Relaxed point defects in Te9Zn7In2 (P3m1)

Each is one defect in a periodic cell, named by the atoms that it adds and removes. Nearby atoms may have rearranged, and its site needn't be the most stable one. Unless it was free, the lattice is the bulk crystal's, which may come from another functional.

One interstitial H atom (HIn12Te54Zn42), relaxed in r2SCAN with the lattice free:
109
Lattice="-6.4837 -3.7434 0 6.4837 -3.7434 0 0 0 65.2799" pbc="T T T"
Te -2.159 -3.747 0.062
Zn 2.164 -3.747 2.647
Zn 0.002 -0.004 2.647
Zn -2.159 -3.747 2.712
Te 0.01 -4.999 3.547
Te 4.325 -4.986 3.547
Te 2.156 -1.256 3.547
Zn 0.007 -4.997 6.196
Zn 2.16 -1.254 6.196
Zn -2.159 -1.247 6.196
Te -4.317 -2.501 7.078
Te 0 -2.501 7.078
Te 4.325 -2.496 7.078
Zn -4.319 -2.5 9.727
Zn 0.002 -2.5 9.727
Zn 4.325 -2.499 9.727
Te -2.159 -3.747 10.609
Te 2.164 -3.747 10.607
Te 0.002 -0.004 10.607
Zn -2.159 -3.747 13.258
Zn 2.164 -3.747 13.256
Zn 0.002 -0.004 13.256
Te 0.003 -4.995 14.138
Te -2.159 -1.251 14.138
Te 2.163 -1.252 14.138
Zn 0.003 -4.995 16.787
Zn -2.159 -1.251 16.787
Zn 2.164 -1.252 16.787
Te -4.32 -2.499 17.668
Te 0.002 -2.499 17.668
Te 4.325 -2.499 17.668
Zn -4.32 -2.499 20.317
Zn 0.002 -2.499 20.317
Zn 4.325 -2.499 20.317
Te -2.159 -3.747 21.198
Te 2.164 -3.747 21.198
Te 0.002 -0.004 21.198
Zn -2.159 -3.747 23.847
Zn 2.164 -3.747 23.847
Zn 0.002 -0.004 23.847
Te 0.002 -4.995 24.728
Te -2.159 -1.251 24.728
Te 2.164 -1.252 24.728
Zn 0.002 -4.995 27.377
Zn -2.159 -1.251 27.377
Zn 2.164 -1.252 27.377
Te -4.32 -2.499 28.258
Te 0.002 -2.499 28.258
Te 4.325 -2.499 28.258
Zn -4.32 -2.499 30.907
Zn 0.002 -2.499 30.907
Zn 4.325 -2.499 30.907
Te -2.159 -3.747 31.789
Te 2.164 -3.747 31.789
Te 0.002 -0.004 31.789
Zn -2.159 -3.747 34.437
Zn 2.164 -3.747 34.437
Zn 0.002 -0.004 34.437
Te 0.002 -4.995 35.319
Te -2.159 -1.251 35.319
Te 2.164 -1.252 35.319
Zn 0.002 -4.995 37.967
Zn -2.159 -1.251 37.967
Zn 2.164 -1.252 37.967
Te -4.32 -2.499 38.849
Te 0.002 -2.499 38.849
Te 4.325 -2.499 38.849
Zn -4.32 -2.499 41.498
Zn 0.002 -2.499 41.498
Zn 4.325 -2.499 41.498
Te -2.159 -3.747 42.38
Te 2.164 -3.747 42.379
Te 0.002 -0.004 42.379
Zn -2.159 -3.747 45.03
Zn 2.164 -3.747 45.029
Zn 0.002 -0.004 45.029
Te 0.003 -4.995 45.907
Te -2.159 -1.251 45.907
Te 2.163 -1.252 45.907
Zn 0.005 -4.996 48.544
Zn 2.161 -1.253 48.544
Zn -2.159 -1.249 48.544
Te -4.318 -2.501 49.536
Te 0 -2.501 49.536
Te 4.325 -2.497 49.536
In 0.026 -5.008 52.013
In 4.325 -4.968 52.013
In 2.14 -1.265 52.013
Te -2.159 -3.747 54.04
Te 2.164 -3.747 54.111
Te 0.002 -0.004 54.111
In -4.274 -4.968 55.865
In -0.043 -4.968 55.865
In -2.159 -1.304 55.865
Te 2.14 -6.229 57.55
Te 0.026 -2.486 57.55
Te 4.325 -2.526 57.55
In -3.987 -4.802 59.783
In -0.331 -4.802 59.783
H -2.159 -3.747 59.758
In -2.159 -1.637 59.783
Te 2.145 -6.232 61.953
Te 0.021 -2.489 61.953
Te 4.325 -2.52 61.953
In -4.274 -4.968 63.711
In -0.044 -4.968 63.711
In -2.159 -1.305 63.711
Te 2.164 -3.747 65.272
Te 0.002 -0.004 65.272
